Relaxed crystal structures

MgTc2O8 (P-3m1), relaxed in r2SCAN:
{"group": "P-3m1", "cell": {"a": 5.711, "c": 6.288}, "sites": [["Mg", "1a", 0, 0, 0], ["Tc", "2d", "1/3", "2/3", 0.2798], ["O", "2d", "1/3", "2/3", 0.5485], ["O", "6i", 0.1698, 0.8302, 0.1886]]}

Mg2As2O7 (P21/c), relaxed in r2SCAN:
{"group": "P2_1/c", "cell": {"a": 7.156, "b": 8.535, "c": 9.541, "beta": 116.78}, "sites": [["Mg", "4e", 0.2536, 0.0617, 0.3773], ["Mg", "4e", 0.242, 0.0609, 0.8688], ["As", "4e", 0.016, 0.7573, 0.9585], ["As", "4e", 0.4789, 0.755, 0.2878], ["O", "4e", 0.2543, 0.7898, 0.1178], ["O", "4e", 0.8517, 0.7538, 0.04], ["O", "4e", 0.6533, 0.7512, 0.2151], ["O", "4e", 0.0262, 0.5901, 0.8713], ["O", "4e", 0.4652, 0.5905, 0.3772], ["O", "4e", 0.0047, 0.9174, 0.8536], ["O", "4e", 0.4915, 0.9159, 0.3915]]}

Mg2As2O7 (P21/c), relaxed in r2SCAN:
{"group": "P2_1/c", "cell": {"a": 6.587, "b": 8.286, "c": 9.351, "beta": 102.04}, "sites": [["Mg", "4e", 0.1517, 0.1212, 0.4682], ["Mg", "4e", 0.3071, 0.3883, 0.685], ["As", "4e", 0.3459, 0.7526, 0.5394], ["As", "4e", 0.1792, 0.0222, 0.8186], ["O", "4e", 0.6197, 0.1258, 0.1145], ["O", "4e", 0.4363, 0.1391, 0.407], ["O", "4e", 0.1649, 0.3679, 0.4659], ["O", "4e", 0.2606, 0.3689, 0.1909], ["O", "4e", 0.6914, 0.376, 0.3355], ["O", "4e", 0.0267, 0.0922, 0.2483], ["O", "4e", 0.8552, 0.3759, 0.0156]]}

Mg2As2O7 (P21/c), relaxed in LDA:
{"group": "P2_1/c", "cell": {"a": 6.491, "b": 8.212, "c": 9.247, "beta": 101.75}, "sites": [["Mg", "4e", 0.1518, 0.1215, 0.468], ["Mg", "4e", 0.3088, 0.3878, 0.6846], ["As", "4e", 0.3457, 0.753, 0.5396], ["As", "4e", 0.1793, 0.0226, 0.818], ["O", "4e", 0.6162, 0.1256, 0.115], ["O", "4e", 0.4349, 0.137, 0.4059], ["O", "4e", 0.1642, 0.3674, 0.4671], ["O", "4e", 0.2637, 0.3676, 0.1896], ["O", "4e", 0.6946, 0.3761, 0.3342], ["O", "4e", 0.0271, 0.0947, 0.2486], ["O", "4e", 0.8575, 0.3772, 0.0173]]}

Mg2As2O7 (P21/c), relaxed in r2SCAN:
{"group": "P2_1/c", "cell": {"a": 4.797, "b": 10.19, "c": 5.33, "beta": 97.6}, "sites": [["Mg", "4e", 0.9026, 0.3459, 0.0951], ["As", "4e", 0.3586, 0.3807, 0.669], ["O", "2b", 0.5, 0.5, 0.5], ["O", "4e", 0.2006, 0.4601, 0.8864], ["O", "4e", 0.1182, 0.3081, 0.4563], ["O", "4e", 0.633, 0.2888, 0.7846]]}

Mg2As2O7 (C2/c), relaxed in r2SCAN:
{"group": "C2/c", "cell": {"a": 6.578, "b": 8.525, "c": 9.549, "beta": 103.67}, "sites": [["Mg", "8f", 0.0046, 0.3112, 0.9999], ["As", "8f", 0.2316, 0.0033, 0.201], ["O", "4e", 0, 0.0372, 0.25], ["O", "8f", 0.4006, 0.9965, 0.3629], ["O", "8f", 0.2444, 0.1665, 0.1063], ["O", "8f", 0.2195, 0.8399, 0.1032]]}
